Relaxed point defects in SnLi2Se2Cl2 (R-3m)

Each is one defect in a periodic cell, named by the atoms that it adds and removes. Nearby atoms may have rearranged, and its site needn't be the most stable one. Unless it was free, the lattice is the bulk crystal's, which may come from another functional.

One Se vacancy (Cl18Li18Se17Sn9), relaxed in r2SCAN:
62
Lattice="11.7457 0 0 -17.6186 -10.1721 0 -1.9576 -1.1302 -12.5898" pbc="T T T"
Sn -11.935 -11.127 -12.371
Sn -3.859 -4.773 -12.371
Se -17.831 -10.295 -11.368
Se -9.846 -10.133 -11.178
Se -11.741 -6.779 -11.169
Se -1.953 -3.46 -11.178
Se -7.802 -6.776 -11.126
Se 1.976 -3.368 -11.126
Se -5.799 -3.348 -11.086
Se -13.891 -10.11 -11.019
Se -3.955 -6.975 -11.019
Cl -13.689 -7.903 -7.803
Cl -9.765 -7.898 -7.835
Cl -5.851 -7.911 -7.782
Cl -7.799 -4.503 -7.809
Cl -3.9 -4.517 -7.809
Cl 0.024 -4.508 -7.835
Cl -1.933 -1.116 -7.846
Cl 1.97 -1.111 -7.782
Cl 5.883 -1.119 -7.809
Li -9.772 -10.159 -7.504
Li -11.726 -6.77 -7.489
Li -7.808 -6.766 -7.465
Li -1.938 -3.383 -7.504
Li 1.982 -3.379 -7.465
Li -17.6 -10.161 -7.435
Li -13.689 -10.161 -7.427
Li -3.898 -6.775 -7.427
Li -5.848 -3.376 -7.439
Li -9.776 -7.908 -5.352
Li 0.01 -4.512 -5.352
Li -1.937 -1.118 -5.409
Li -13.673 -7.894 -5.312
Li -5.856 -7.895 -5.26
Li -7.807 -4.507 -5.298
Li -3.884 -4.498 -5.316
Li 1.981 -1.124 -5.26
Li 5.908 -1.115 -5.316
Cl -13.667 -10.154 -4.956
Cl -9.746 -10.165 -4.979
Cl -11.718 -6.766 -4.983
Cl -7.832 -6.771 -4.976
Cl -3.882 -6.759 -4.956
Cl -1.931 -3.358 -4.979
Cl 1.966 -3.397 -4.976
Cl -17.618 -10.172 -4.919
Cl -5.844 -3.374 -4.942
Se -5.849 -7.588 -1.822
Se 2.25 -1.271 -1.822
Se -9.818 -7.96 -1.622
Se -13.68 -7.898 -1.644
Se -7.8 -4.503 -1.621
Se -0.057 -4.522 -1.622
Se -3.783 -4.398 -1.537
Se 6.045 -1.077 -1.537
Sn -17.688 -10.212 -0.612
Sn -11.73 -6.772 -0.108
Sn -7.813 -6.775 -0.127
Sn -3.963 -6.822 -0.139
Sn 1.972 -3.378 -0.127
Sn 3.856 -0.021 -0.139
Sn -5.848 -3.376 -0.038
